Relaxed structures from a DFT study of these cases:
- tetrakis(dimethylamido)hafnium adsorbed on a full inhibitor layer of CF3COOH (bound by CF3COOH + OH* → C2O2F3* + H2O; 3.4 per nm²) on amorphous SiO2 with 4.1 OH per nm²
- the reaction [C2F3O2]* + Hf(NMe2)4 → NMe2* + [C2F3O2]Hf(NMe2)3 (Hf(NMe2)4 = tetrakis(dimethylamido)hafnium) at a full inhibitor layer of CF3COOH (bound by CF3COOH + OH* → C2O2F3* + H2O; 3.4 per nm²) on amorphous SiO2 with 4.1 OH per nm²
- the reaction O-H* + Hf(NMe2)4 → O-Hf(NMe2)3* + HNMe2 (Hf(NMe2)4 = tetrakis(dimethylamido)hafnium) at a full inhibitor layer of CF3COOH (bound by CF3COOH + OH* → C2O2F3* + H2O; 3.4 per nm²) on amorphous SiO2 with 4.1 OH per nm²
- tetrakis(dimethylamido)hafnium adsorbed on a full inhibitor layer of CF3COOH (bound by CF3COOH + OH* → C2O2F3* + H2O; 3.4 per nm²), less one molecule per cell, on amorphous SiO2 with 4.1 OH per nm²
- the reaction [C2F3O2]* + Hf(NMe2)4 → NMe2* + [C2F3O2]Hf(NMe2)3 (Hf(NMe2)4 = tetrakis(dimethylamido)hafnium) at a full inhibitor layer of CF3COOH (bound by CF3COOH + OH* → C2O2F3* + H2O; 3.4 per nm²), less one molecule per cell, on amorphous SiO2 with 4.1 OH per nm²
- the reaction O-H* + Hf(NMe2)4 → O-Hf(NMe2)3* + HNMe2 (Hf(NMe2)4 = tetrakis(dimethylamido)hafnium) at a full inhibitor layer of CF3COOH (bound by CF3COOH + OH* → C2O2F3* + H2O; 3.4 per nm²), less one molecule per cell, on amorphous SiO2 with 4.1 OH per nm²

They can include metastable forms and reference structures, such as a clean host or a free molecule. Learned potentials proposed many of the starting structures, and made any amorphous part.

A slab (C18F15H31HfN4O65Si29), relaxed in r2SCAN+rVV10 with the first 34 atoms held:
163
Lattice="12.0481 0 0 -0.1842 12.0409 0 0 0 32.5" pbc="T T F"
H 6.495 8.504 6
H 1.397 2.37 6.221
H 5.891 4.253 6.189
H 11.44 11.547 6.236
O 0.269 11.591 6.618
O 0.771 2.226 6.933
O 8.161 3.645 7.092
H 10.633 4.226 7.212
Si 6.606 3.958 7.436
Si 6.571 8.685 7.449
Si 0.771 0.764 7.654
O 7.192 10.182 7.744
H 2.94 4.14 7.884
Si 9.444 3.98 8.027
O 5.941 2.668 8.148
O 7.549 7.546 8.092
O 5.076 8.57 8.086
O 2.237 0.405 8.21
O 6.488 5.182 8.481
O 9.145 0.083 8.704
O 11.695 0.874 8.784
O 9.067 5.368 8.81
O 3.884 10.753 8.875
O 9.703 2.679 8.951
Si 7.654 6.183 8.968
Si 7.948 10.878 9.001
Si 3.326 0.06 9.347
Si 10.2 1.178 9.301
Si 4.285 9.267 9.312
O 8.806 9.659 9.647
O 2.968 8.441 9.835
O 6.863 11.426 10.101
O 5.329 9.28 10.562
O 2.308 11.819 10.685
Si 3.009 4.299 9.324
O 3.003 5.894 9.452
O 4.47 1.165 9.656
Si 5.35 2.518 9.656
O 4.379 3.753 9.986
O 1.8 3.58 10.129
O 7.326 6.442 10.523
Si 2.838 7.019 10.569
O 6.531 2.621 10.774
O 10.333 1.12 10.909
Si 9.182 9.483 11.223
O 1.393 6.769 11.271
O 11.738 3.303 11.538
O 10.652 10.039 11.509
O 4.126 7.027 11.568
Si 1.313 3.316 11.654
O 9.017 7.966 11.74
Si 7.1 11.499 11.709
O 9.023 3.199 11.754
Si 10.45 2.408 11.9
Si 4.976 8.38 11.918
Si 7.591 2.46 11.978
Si 7.689 7.065 11.959
Si 2.001 0.29 12.135
O 7.932 0.882 12.088
O 8.146 10.356 12.096
O 1.962 1.924 12.204
O 0.309 11.824 12.308
O 6.414 7.917 12.507
O 1.741 4.577 12.607
O 5.848 11.335 12.729
Si 1.2 6.11 12.755
Si 11.388 10.657 12.806
O 4.021 9.229 12.902
O 8.048 5.904 13.023
O 2.761 11.581 13.213
O 10.713 1.911 13.41
O 11.738 6.039 13.393
O 0.152 9.408 13.42
O 7.034 2.85 13.461
O 1.902 7.267 13.662
O 10.336 11.358 13.848
Si 3.348 10.265 13.956
F 4.613 5.754 14.188
Si 10.233 0.792 14.446
Si 1.108 8.506 14.366
Si 5.857 11.408 14.363
Si 8.555 5.578 14.51
O 9.139 4.081 14.643
Si 7.326 1.971 14.799
O 7.202 10.567 14.849
O 6.151 0.874 14.879
O 8.718 1.144 14.881
Si 11.315 6.454 14.915
O 2.253 9.511 14.888
O 4.527 10.751 14.938
O 9.72 6.589 14.996
F 9.254 9.098 14.963
O 1.105 0.598 15.161
O 0.071 7.778 15.401
H 9.437 3.837 15.545
O 1.806 5.054 15.481
O 7.214 5.672 15.488
C 4.863 6.09 15.471
C 6.304 6.651 15.511
O 6.529 7.823 15.459
F 3.993 7.023 15.84
O 11.047 0.916 15.893
C 0.287 0.626 16.037
O 11.676 5.256 16.025
C 7.471 10.183 16.089
O 7.063 2.821 16.192
C 0.886 4.862 16.223
F 4.706 5.009 16.223
C 8.866 9.532 16.163
F 9.762 10.454 16.567
F 8.894 8.531 17.029
O 6.769 10.351 17.046
C 7.821 3.157 17.222
O 9.008 3.353 17.209
C 0.661 0.223 17.482
H 4.448 9.945 17.507
F 0.599 10.923 17.496
H 3.832 11.595 17.51
F 0.146 3.104 17.61
C 1.022 4.122 17.566
F 2.246 3.645 17.718
H 9.36 0.347 17.819
F 1.828 0.761 17.819
H 5.525 6.831 17.98
C 4.02 10.718 18.147
H 7.68 0.655 18.288
F 11.798 0.569 18.382
F 6.297 4.522 18.365
C 6.96 3.364 18.492
H 8.007 6.598 18.538
H 3.04 10.355 18.496
F 6.064 2.39 18.641
F 0.748 4.954 18.574
C 8.667 0.371 18.671
C 5.442 7.365 18.941
H 4.603 8.061 18.854
H 9.022 1.174 19.336
N 6.659 8.057 19.279
H 10.393 10.466 19.252
N 4.89 11.033 19.259
N 8.381 11.15 19.359
C 7.771 7.156 19.459
H 4.167 0.863 19.646
F 7.725 3.431 19.571
Hf 6.657 10.07 19.644
H 5.171 6.606 19.692
H 8.672 7.704 19.745
C 9.622 10.749 19.983
H 7.569 6.41 20.243
C 4.255 11.97 20.161
H 9.453 9.89 20.64
H 3.328 11.56 20.592
H 10.045 11.554 20.604
H 5.104 0.185 20.989
N 6.725 10.045 21.681
H 7.576 11.959 21.836
H 5.911 8.128 21.927
C 6.234 8.979 22.528
C 7.179 11.167 22.476
H 5.381 9.305 23.142
H 6.365 11.597 23.081
H 7.012 8.626 23.224
H 7.974 10.87 23.177

A slab (C18F15H31HfN4O65Si29), relaxed in r2SCAN+rVV10 with the first 34 atoms held:
163
Lattice="12.0481 0 0 -0.1842 12.0409 0 0 0 32.5" pbc="T T F"
H 6.495 8.504 6
H 1.397 2.37 6.221
H 5.891 4.253 6.189
H 11.44 11.547 6.236
O 0.269 11.591 6.618
O 0.771 2.226 6.933
O 8.161 3.645 7.092
H 10.633 4.226 7.212
Si 6.606 3.958 7.436
Si 6.571 8.685 7.449
Si 0.771 0.764 7.654
O 7.192 10.182 7.744
H 2.94 4.14 7.884
Si 9.444 3.98 8.027
O 5.941 2.668 8.148
O 7.549 7.546 8.092
O 5.076 8.57 8.086
O 2.237 0.405 8.21
O 6.488 5.182 8.481
O 9.145 0.083 8.704
O 11.695 0.874 8.784
O 9.067 5.368 8.81
O 3.884 10.753 8.875
O 9.703 2.679 8.951
Si 7.654 6.183 8.968
Si 7.948 10.878 9.001
Si 3.326 0.06 9.347
Si 10.2 1.178 9.301
Si 4.285 9.267 9.312
O 8.806 9.659 9.647
O 2.968 8.441 9.835
O 6.863 11.426 10.101
O 5.329 9.28 10.562
O 2.308 11.819 10.685
Si 3.007 4.299 9.324
O 3.004 5.895 9.454
O 4.47 1.164 9.656
Si 5.35 2.519 9.656
O 4.377 3.752 9.986
O 1.797 3.581 10.126
O 7.33 6.439 10.523
Si 2.839 7.02 10.571
O 6.529 2.624 10.776
O 10.337 1.12 10.908
Si 9.186 9.483 11.222
O 1.396 6.771 11.275
O 11.738 3.304 11.544
O 10.657 10.039 11.505
O 4.126 7.028 11.572
Si 1.314 3.316 11.653
O 9.023 7.966 11.736
Si 7.103 11.497 11.711
O 9.023 3.198 11.754
Si 10.45 2.407 11.9
Si 4.978 8.381 11.917
Si 7.591 2.459 11.979
Si 7.693 7.066 11.956
Si 2.004 0.291 12.135
O 7.933 0.882 12.081
O 8.152 10.356 12.097
O 1.964 1.923 12.196
O 0.316 11.817 12.32
O 6.419 7.921 12.494
O 1.749 4.575 12.604
O 5.861 11.333 12.744
Si 1.21 6.107 12.757
Si 11.394 10.646 12.806
O 4.025 9.234 12.901
O 8.053 5.906 13.02
O 2.764 11.586 13.219
O 10.712 1.899 13.406
O 11.749 6.035 13.397
O 0.156 9.392 13.414
O 7.036 2.843 13.465
O 1.914 7.26 13.668
O 10.346 11.343 13.855
Si 3.351 10.267 13.956
F 4.584 5.709 14.269
Si 10.236 0.78 14.442
Si 1.114 8.499 14.366
Si 5.86 11.409 14.379
Si 8.568 5.574 14.503
O 9.157 4.077 14.614
Si 7.333 1.964 14.802
O 6.15 0.876 14.895
O 8.718 1.126 14.87
Si 11.327 6.446 14.919
O 2.253 9.513 14.885
O 7.197 10.571 14.887
O 4.527 10.75 14.945
O 9.732 6.579 14.998
F 9.24 9.078 14.97
O 1.125 0.767 15.152
O 6.568 7.808 15.301
O 0.081 7.772 15.405
H 9.473 3.821 15.505
O 1.822 5.039 15.5
O 7.23 5.657 15.489
C 4.885 6.105 15.524
C 6.33 6.647 15.478
O 11.046 0.908 15.889
F 4.036 7.066 15.876
C 0.303 0.706 16.024
O 11.689 5.25 16.029
C 7.454 10.139 16.113
O 7.102 2.815 16.202
C 0.899 4.863 16.241
C 8.851 9.492 16.175
F 4.739 5.066 16.335
F 9.743 10.414 16.588
F 8.878 8.48 17.03
O 6.747 10.267 17.074
C 7.896 3.145 17.207
O 9.087 3.308 17.16
F 0.654 10.976 17.43
C 0.693 0.275 17.456
H 4.428 10.134 17.506
C 1.031 4.161 17.606
H 3.898 11.81 17.57
F 0.149 3.151 17.684
H 9.379 0.358 17.81
F 1.85 0.823 17.803
F 2.254 3.685 17.772
H 6.092 6.898 17.783
H 4.939 8.168 18.226
C 4.052 10.905 18.176
F 11.828 0.578 18.369
H 7.736 0.701 18.38
F 6.467 4.579 18.384
C 7.082 3.397 18.499
H 3.063 10.583 18.537
F 0.762 5.029 18.586
C 5.654 7.449 18.636
C 8.734 0.38 18.699
F 6.152 2.461 18.684
H 10.418 10.398 19.067
H 5.088 6.704 19.217
H 8.204 6.655 19.202
N 4.954 11.146 19.281
H 9.147 1.155 19.364
N 6.667 8.101 19.415
N 8.445 11.143 19.354
F 7.885 3.438 19.552
H 4.291 0.993 19.723
Hf 6.694 10.135 19.686
C 9.709 10.659 19.865
C 7.613 7.167 19.979
C 4.545 0.043 20.216
H 9.551 9.764 20.475
H 10.201 11.407 20.505
H 7.109 6.384 20.567
H 8.31 7.682 20.644
H 3.428 11.69 20.649
H 5.229 0.262 21.038
N 6.783 10.189 21.72
H 5.496 8.539 21.917
H 8.044 11.852 21.919
C 5.999 9.284 22.538
C 7.451 11.177 22.539
H 5.227 9.819 23.114
H 6.733 11.785 23.113
H 6.628 8.747 23.265
H 8.123 10.707 23.273

A slab (C18F15H31HfN4O65Si29), relaxed in r2SCAN+rVV10 with the first 34 atoms held:
163
Lattice="12.0481 0 0 -0.1842 12.0409 0 0 0 32.5" pbc="T T F"
H 6.495 8.504 6
H 1.397 2.37 6.221
H 5.891 4.253 6.189
H 11.44 11.547 6.236
O 0.269 11.591 6.618
O 0.771 2.226 6.933
O 8.161 3.645 7.092
H 10.633 4.226 7.212
Si 6.606 3.958 7.436
Si 6.571 8.685 7.449
Si 0.771 0.764 7.654
O 7.192 10.182 7.744
H 2.94 4.14 7.884
Si 9.444 3.98 8.027
O 5.941 2.668 8.148
O 7.549 7.546 8.092
O 5.076 8.57 8.086
O 2.237 0.405 8.21
O 6.488 5.182 8.481
O 9.145 0.083 8.704
O 11.695 0.874 8.784
O 9.067 5.368 8.81
O 3.884 10.753 8.875
O 9.703 2.679 8.951
Si 7.654 6.183 8.968
Si 7.948 10.878 9.001
Si 3.326 0.06 9.347
Si 10.2 1.178 9.301
Si 4.285 9.267 9.312
O 8.806 9.659 9.647
O 2.968 8.441 9.835
O 6.863 11.426 10.101
O 5.329 9.28 10.562
O 2.308 11.819 10.685
Si 3.005 4.3 9.327
O 3.003 5.895 9.458
O 4.471 1.165 9.658
Si 5.35 2.52 9.655
O 4.375 3.752 9.986
O 1.798 3.585 10.137
O 7.328 6.443 10.524
Si 2.84 7.021 10.575
O 6.533 2.635 10.77
O 10.337 1.115 10.909
Si 9.195 9.482 11.217
O 1.398 6.77 11.284
O 10.678 10.016 11.484
O 11.741 3.296 11.559
O 4.126 7.031 11.578
Si 1.317 3.315 11.664
O 9.019 7.97 11.738
Si 7.107 11.496 11.71
O 9.034 3.194 11.753
Si 10.455 2.395 11.909
Si 4.975 8.387 11.92
Si 7.595 2.469 11.971
Si 7.687 7.074 11.958
Si 2.006 0.288 12.137
O 7.919 0.889 12.084
O 8.176 10.371 12.093
O 1.964 1.921 12.208
O 0.318 11.81 12.316
O 6.414 7.928 12.503
O 1.746 4.573 12.621
O 5.866 11.306 12.737
Si 1.213 6.11 12.768
Si 11.404 10.628 12.79
O 4.017 9.238 12.9
O 8.041 5.922 13.031
O 2.772 11.592 13.216
O 10.715 1.877 13.415
O 11.753 6.05 13.411
O 0.168 9.379 13.406
O 7.053 2.87 13.458
O 1.93 7.256 13.677
O 10.328 11.31 13.819
Si 3.354 10.274 13.96
Si 10.219 0.739 14.425
Si 1.13 8.499 14.369
Si 5.864 11.403 14.372
F 4.619 5.518 14.513
Si 8.584 5.621 14.51
O 9.203 4.138 14.607
O 6.131 0.889 14.845
O 8.704 1.106 14.844
Si 7.327 1.958 14.773
Si 11.32 6.479 14.926
O 2.258 9.52 14.888
O 7.201 10.569 14.899
O 4.528 10.755 14.947
O 9.727 6.672 14.979
O 1.075 0.527 15.2
O 0.103 7.782 15.418
O 6.587 7.836 15.387
F 9.374 9.286 15.432
H 9.499 3.844 15.493
O 1.783 5.053 15.548
O 7.264 5.687 15.522
C 6.362 6.674 15.54
C 4.931 6.109 15.682
O 10.997 0.795 15.893
F 4.063 7.087 15.91
O 11.639 5.259 16.032
C 0.23 0.487 16.05
O 7.15 2.798 16.189
C 0.834 4.826 16.24
C 7.381 10.374 16.208
C 8.724 9.684 16.523
F 4.841 5.204 16.653
O 9.177 3.195 17.102
O 6.648 10.729 17.082
C 7.994 2.993 17.189
F 9.505 10.569 17.168
F 8.539 8.637 17.322
F 0.084 2.92 17.417
F 0.419 10.666 17.406
C 0.915 3.972 17.522
C 0.366 12.01 17.471
F 2.147 3.526 17.709
F 1.736 0.418 17.871
H 10.901 7.442 17.981
H 5.537 8.154 18.081
F 11.678 0.308 18.368
H 6.829 6.964 18.351
H 9.266 5.651 18.52
C 7.263 2.973 18.55
F 6.475 4.052 18.647
F 0.543 4.691 18.583
F 6.508 1.879 18.653
C 6.015 7.511 18.837
C 10.952 7.674 19.058
H 5.264 6.771 19.159
H 11.149 8.745 19.152
H 9.006 0.105 19.35
F 8.14 2.992 19.545
H 11.817 7.13 19.465
C 9.381 5.931 19.582
H 7.286 11.291 19.563
N 9.725 7.326 19.731
N 6.52 8.282 19.945
H 10.138 5.257 20.012
H 4.937 9.689 20.007
H 8.428 5.708 20.079
C 8.198 11.6 20.076
N 8.891 10.451 20.61
Hf 8.39 8.491 20.723
C 5.455 8.964 20.653
H 10.833 11.305 20.655
H 8.112 0.276 20.867
H 4.702 8.264 21.045
C 10.105 10.816 21.317
H 5.852 9.525 21.508
H 10.589 9.927 21.741
H 9.902 11.503 22.153
H 9.227 6.098 22.514
N 8.393 8.016 22.714
C 8.833 6.763 23.287
H 7.617 9.881 23.293
C 7.892 8.917 23.73
H 8.014 6.233 23.798
H 9.632 6.913 24.029
H 7.004 8.514 24.241
H 8.649 9.114 24.505

A slab (C10F15H7O65Si29), relaxed in r2SCAN+rVV10 with the first 34 atoms held:
126
Lattice="12.0481 0 0 -0.1842 12.0409 0 0 0 27.5" pbc="T T F"
H 6.495 8.504 6
H 1.397 2.37 6.221
H 5.891 4.253 6.189
H 11.44 11.547 6.235
O 0.269 11.591 6.618
O 0.771 2.226 6.933
O 8.161 3.645 7.092
H 10.633 4.226 7.212
Si 6.606 3.958 7.436
Si 6.571 8.685 7.449
Si 0.771 0.764 7.654
O 7.192 10.182 7.743
H 2.94 4.14 7.884
Si 9.444 3.98 8.027
O 5.941 2.668 8.148
O 7.549 7.546 8.092
O 5.076 8.57 8.086
O 2.237 0.405 8.21
O 6.488 5.182 8.481
O 9.145 0.083 8.704
O 11.695 0.874 8.784
O 9.067 5.368 8.81
O 3.884 10.753 8.875
O 9.703 2.679 8.951
Si 7.654 6.183 8.968
Si 7.948 10.878 9
Si 3.326 0.06 9.347
Si 10.2 1.178 9.301
Si 4.285 9.267 9.312
O 8.806 9.659 9.647
O 2.968 8.441 9.835
O 6.863 11.426 10.101
O 5.329 9.28 10.562
O 2.308 11.819 10.685
Si 3.013 4.301 9.329
O 3.027 5.898 9.445
O 4.47 1.163 9.655
Si 5.353 2.516 9.655
O 4.38 3.748 9.988
O 1.805 3.607 10.159
O 7.326 6.444 10.522
Si 2.849 7.018 10.564
O 6.537 2.623 10.765
O 10.33 1.108 10.907
O 1.394 6.765 11.244
Si 9.193 9.483 11.221
O 11.735 3.283 11.548
O 10.67 10.025 11.498
O 4.124 7.029 11.579
Si 1.307 3.315 11.677
O 9.02 7.967 11.736
Si 7.1 11.491 11.711
O 9.031 3.186 11.754
Si 10.45 2.384 11.909
Si 4.976 8.386 11.92
Si 7.593 2.458 11.971
Si 7.689 7.071 11.958
Si 1.994 0.284 12.136
O 7.922 0.879 12.087
O 8.158 10.357 12.092
O 1.966 1.923 12.218
O 0.294 11.84 12.304
O 6.412 7.919 12.505
O 1.694 4.581 12.65
Si 1.16 6.126 12.721
O 5.853 11.312 12.732
Si 11.402 10.644 12.802
O 4.017 9.24 12.893
O 8.05 5.91 13.019
O 2.737 11.576 13.23
O 11.689 6.102 13.331
O 10.72 1.868 13.413
O 7.033 2.858 13.448
O 0.209 9.403 13.374
O 1.885 7.22 13.677
O 10.3 11.308 13.82
Si 3.342 10.259 13.966
Si 10.215 0.74 14.431
Si 1.115 8.494 14.365
Si 5.856 11.401 14.368
Si 8.574 5.567 14.494
O 9.178 4.076 14.568
F 4.489 5.704 14.742
O 6.131 0.882 14.849
O 8.702 1.121 14.849
Si 7.319 1.961 14.775
Si 11.313 6.475 14.882
O 2.284 9.458 14.892
O 7.194 10.56 14.878
O 4.52 10.755 14.943
O 9.719 6.585 15.018
F 9.331 9.19 15.339
O 0.678 11.82 15.316
H 9.517 3.804 15.445
O 0.023 7.817 15.373
O 6.753 7.822 15.41
O 7.236 5.623 15.49
C 6.432 6.684 15.586
F 1.265 2.722 15.827
O 11.775 5.186 15.84
O 11.011 0.844 15.887
C 4.973 6.268 15.866
C 0.1 0.208 16.137
O 7.084 2.821 16.17
F 4.247 7.335 16.158
C 7.42 10.372 16.181
C 0.968 4.99 16.308
O 1.884 5.752 16.257
C 8.772 9.676 16.441
C 1.121 3.567 16.876
F 4.887 5.38 16.854
F 9.614 10.605 16.949
O 9.082 3.301 17.108
O 6.73 10.747 17.081
C 7.884 3.189 17.152
F 8.65 8.706 17.34
C 0.389 0.022 17.646
F 0.054 3.181 17.573
F 2.199 3.48 17.635
F 0.389 10.759 17.881
F 1.515 0.669 17.964
F 11.455 0.462 18.423
F 5.851 3.157 18.422
C 7.118 3.549 18.448
F 7.156 4.881 18.604
F 7.726 2.985 19.489

A slab (C18F15H31HfN4O65Si29), relaxed in r2SCAN+rVV10 with the first 34 atoms held:
163
Lattice="12.0481 0 0 -0.1842 12.0409 0 0 0 32.5" pbc="T T F"
H 6.495 8.504 6
H 1.397 2.37 6.221
H 5.891 4.253 6.189
H 11.44 11.547 6.236
O 0.269 11.591 6.618
O 0.771 2.226 6.933
O 8.161 3.645 7.092
H 10.633 4.226 7.212
Si 6.606 3.958 7.436
Si 6.571 8.685 7.449
Si 0.771 0.764 7.654
O 7.192 10.182 7.744
H 2.94 4.14 7.884
Si 9.444 3.98 8.027
O 5.941 2.668 8.148
O 7.549 7.546 8.092
O 5.076 8.57 8.086
O 2.237 0.405 8.21
O 6.488 5.182 8.481
O 9.145 0.083 8.704
O 11.695 0.874 8.784
O 9.067 5.368 8.81
O 3.884 10.753 8.875
O 9.703 2.679 8.951
Si 7.654 6.183 8.968
Si 7.948 10.878 9.001
Si 3.326 0.06 9.347
Si 10.2 1.178 9.301
Si 4.285 9.267 9.312
O 8.806 9.659 9.647
O 2.968 8.441 9.835
O 6.863 11.426 10.101
O 5.329 9.28 10.562
O 2.308 11.819 10.685
Si 3.001 4.3 9.322
O 3.017 5.895 9.425
O 4.472 1.163 9.656
Si 5.345 2.52 9.655
O 4.364 3.745 9.987
O 1.785 3.613 10.144
Si 2.852 7.017 10.542
O 7.369 6.38 10.567
O 6.509 2.639 10.79
O 10.288 1.076 10.91
O 1.378 6.818 11.188
Si 9.197 9.434 11.216
O 11.709 3.24 11.518
O 4.132 7.019 11.541
O 10.691 9.961 11.459
O 9.019 3.183 11.709
Si 1.275 3.327 11.658
Si 7.117 11.459 11.704
O 8.987 7.936 11.771
Si 10.421 2.365 11.89
Si 4.96 8.386 11.909
Si 7.585 2.473 11.976
Si 7.658 7.02 12.04
Si 1.98 0.307 12.12
O 7.838 0.879 12.135
O 8.233 10.388 12.085
O 1.961 1.949 12.209
O 0.268 11.874 12.236
O 6.405 7.972 12.479
O 1.579 4.633 12.602
Si 1.072 6.187 12.645
Si 11.408 10.651 12.729
O 5.885 11.124 12.7
O 3.961 9.217 12.873
O 11.572 6.3 13.152
O 2.715 11.58 13.208
O 7.873 5.984 13.284
O 0.26 9.459 13.328
O 10.62 1.893 13.42
O 7.165 2.92 13.492
O 1.845 7.201 13.658
O 10.309 11.317 13.756
Si 3.315 10.26 13.94
F 4.736 6.348 14.016
Si 1.113 8.509 14.327
Si 5.865 11.291 14.319
Si 10.192 0.717 14.417
O 6.121 0.813 14.62
Si 7.285 1.884 14.728
Si 11.144 6.654 14.7
F 0.576 3.024 14.819
O 9.611 7.02 14.822
O 8.695 1.102 14.915
Si 8.146 6.285 14.911
O 2.27 9.467 14.891
O 4.497 10.751 14.911
O 7.188 10.511 14.972
O 0.975 0.118 15.119
F 2.477 3.986 15.22
O 7.041 7.488 15.242
O 0.005 7.855 15.312
C 4.861 6.403 15.357
O 11.546 5.255 15.507
C 1.286 3.685 15.739
F 5.314 5.192 15.733
C 5.816 7.569 15.739
F 4.221 2.215 15.765
F 9.605 9.754 15.804
O 11 0.738 15.887
F 3.659 6.585 15.872
C 0.195 0.28 16.013
O 7.018 2.702 16.122
O 8.152 5.276 16.12
C 0.622 5.002 16.189
O 5.379 8.547 16.275
C 7.441 10.683 16.274
F 1.466 2.859 16.779
C 8.698 9.937 16.766
C 4.75 2.205 16.99
C 6.102 2.962 17.018
H 9.054 3.348 16.971
O 1.129 5.67 17.034
O 6.808 11.36 17.03
H 10.442 6.692 17.204
F 8.358 8.752 17.263
F 4.913 0.945 17.381
C 0.379 11.915 17.457
F 0.152 10.599 17.579
F 1.851 0.106 17.682
H 11.255 2.884 17.693
F 9.272 10.651 17.743
F 3.912 2.804 17.827
H 10.889 4.628 17.837
O 6.285 3.76 17.902
H 9.368 1.253 18.035
N 9.205 3.378 17.976
C 10.638 3.635 18.192
H 4.494 5.253 18.157
H 4.111 6.98 18.183
C 10.512 7.058 18.226
H 10.59 8.153 18.175
F 11.89 0.515 18.379
Hf 7.852 5.368 18.415
H 7.785 1.89 18.52
C 8.856 2.067 18.553
C 4.727 6.197 18.641
N 6.139 6.535 18.559
H 5.743 8.615 18.613
H 11.455 6.695 18.658
N 9.364 6.628 18.99
C 6.284 7.848 19.184
H 10.854 3.596 19.258
H 7.323 8.152 19.257
H 9.156 2.061 19.598
H 4.404 6.129 19.69
H 5.859 7.837 20.2
H 9.392 8.334 20.233
H 5.56 4.399 20.296
N 7.66 4.559 20.311
C 9.423 7.236 20.309
H 9.712 4.534 20.769
H 10.359 6.979 20.826
C 6.41 4.183 20.938
H 8.586 6.915 20.927
H 6.386 3.106 21.175
C 8.755 4.228 21.192
H 8.802 3.15 21.42
H 6.262 4.717 21.89
H 8.651 4.738 22.163

A slab (C16F15H24HfN3O65Si29), relaxed in r2SCAN+rVV10 with the first 34 atoms held:
153
Lattice="12.0481 0 0 -0.1842 12.0409 0 0 0 32.5" pbc="T T F"
H 6.495 8.504 6
H 1.397 2.37 6.221
H 5.891 4.253 6.189
H 11.44 11.547 6.236
O 0.269 11.591 6.618
O 0.771 2.226 6.933
O 8.161 3.645 7.092
H 10.633 4.226 7.212
Si 6.606 3.958 7.436
Si 6.571 8.685 7.449
Si 0.771 0.764 7.654
O 7.192 10.182 7.744
H 2.94 4.14 7.884
Si 9.444 3.98 8.027
O 5.941 2.668 8.148
O 7.549 7.546 8.092
O 5.076 8.57 8.086
O 2.237 0.405 8.21
O 6.488 5.182 8.481
O 9.145 0.083 8.704
O 11.695 0.874 8.784
O 9.067 5.368 8.81
O 3.884 10.753 8.875
O 9.703 2.679 8.951
Si 7.654 6.183 8.968
Si 7.948 10.878 9.001
Si 3.326 0.06 9.347
Si 10.2 1.178 9.301
Si 4.285 9.267 9.312
O 8.806 9.659 9.647
O 2.968 8.441 9.835
O 6.863 11.426 10.101
O 5.329 9.28 10.562
O 2.308 11.819 10.685
Si 2.992 4.293 9.322
O 2.979 5.886 9.46
O 4.472 1.165 9.658
Si 5.344 2.525 9.656
O 4.362 3.751 9.984
O 1.78 3.556 10.109
O 7.352 6.392 10.56
Si 2.817 7.024 10.563
O 6.513 2.656 10.786
O 10.312 1.088 10.908
O 1.343 6.817 11.219
Si 9.204 9.459 11.216
O 11.727 3.266 11.549
O 10.698 9.965 11.488
Si 1.299 3.314 11.64
O 4.095 7.03 11.575
O 9.034 3.2 11.69
O 8.978 7.959 11.747
Si 7.121 11.48 11.706
Si 10.433 2.38 11.888
Si 4.938 8.397 11.91
Si 7.598 2.494 11.966
Si 7.65 7.056 12.012
Si 1.984 0.295 12.128
O 7.852 0.9 12.115
O 8.234 10.404 12.086
O 1.953 1.931 12.209
O 0.289 11.823 12.282
O 1.705 4.617 12.543
O 6.375 7.958 12.496
Si 1.137 6.143 12.687
O 5.901 11.16 12.721
O 3.95 9.273 12.835
Si 11.397 10.629 12.787
O 2.741 11.616 13.227
O 7.923 6.045 13.258
O 10.609 1.882 13.409
O 11.696 6.092 13.35
O 0.184 9.405 13.421
O 7.189 2.951 13.48
O 1.89 7.233 13.627
O 10.29 11.308 13.794
Si 3.33 10.284 13.941
Si 5.864 11.36 14.338
Si 10.18 0.725 14.427
Si 1.144 8.493 14.354
F 4.293 7.047 14.508
O 6.093 0.891 14.609
Si 7.295 1.931 14.734
F 0.408 3.27 14.692
Si 8.268 6.399 14.831
Si 11.226 6.593 14.842
O 9.728 7.119 14.756
O 8.68 1.106 14.907
O 2.289 9.481 14.884
O 4.522 10.742 14.92
F 5.662 5.446 14.961
O 7.174 10.609 15.046
O 0.936 0.008 15.145
F 2.15 4.413 15.309
O 7.244 7.643 15.29
F 4.233 2.719 15.42
O 0.156 7.76 15.412
C 5.072 6.544 15.475
C 1.07 3.748 15.752
O 11.008 0.799 15.878
O 11.317 5.328 15.887
C 6.064 7.659 15.889
C 0.183 0.298 16.03
O 8.277 5.33 15.989
F 9.48 9.77 16.01
O 7.071 2.767 16.127
C 7.355 10.84 16.354
F 1.468 2.71 16.483
F 4.296 6.172 16.481
C 0.233 4.727 16.591
O 5.671 8.541 16.595
C 4.673 2.619 16.686
C 6.065 3.277 16.797
C 8.602 10.151 16.944
F 4.699 1.337 17.031
O 6.673 11.54 17.042
H 10.16 7.59 17.3
C 0.556 0.039 17.506
F 3.834 3.263 17.486
O 6.193 4.233 17.519
F 1.865 0.183 17.676
O 0.474 4.885 17.743
F 8.235 9.085 17.651
F 0.041 10.811 17.794
F 9.217 11.008 17.766
H 10.251 3.195 17.95
H 9.269 1.717 18.013
Hf 8.221 5.251 18.093
H 11.657 7.16 18.145
F 11.964 0.848 18.346
C 10.575 7.296 18.266
C 9.556 2.619 18.572
N 9.945 6.094 18.766
N 8.408 3.42 18.94
H 5.022 5.457 18.879
H 10.432 8.148 18.951
H 7.027 1.826 19.143
H 4.948 7.216 19.051
N 6.901 6.417 19.152
C 5.464 6.307 19.387
H 10.121 2.292 19.457
C 7.45 2.669 19.717
H 6.829 8.452 19.724
H 8.434 7.709 19.841
H 6.627 3.31 20.039
H 11.617 5.586 19.956
C 10.533 5.727 20.046
C 7.371 7.53 19.974
H 10.09 4.805 20.422
H 5.266 6.204 20.463
H 7.914 2.236 20.615
H 10.363 6.515 20.796
H 7.186 7.326 21.038
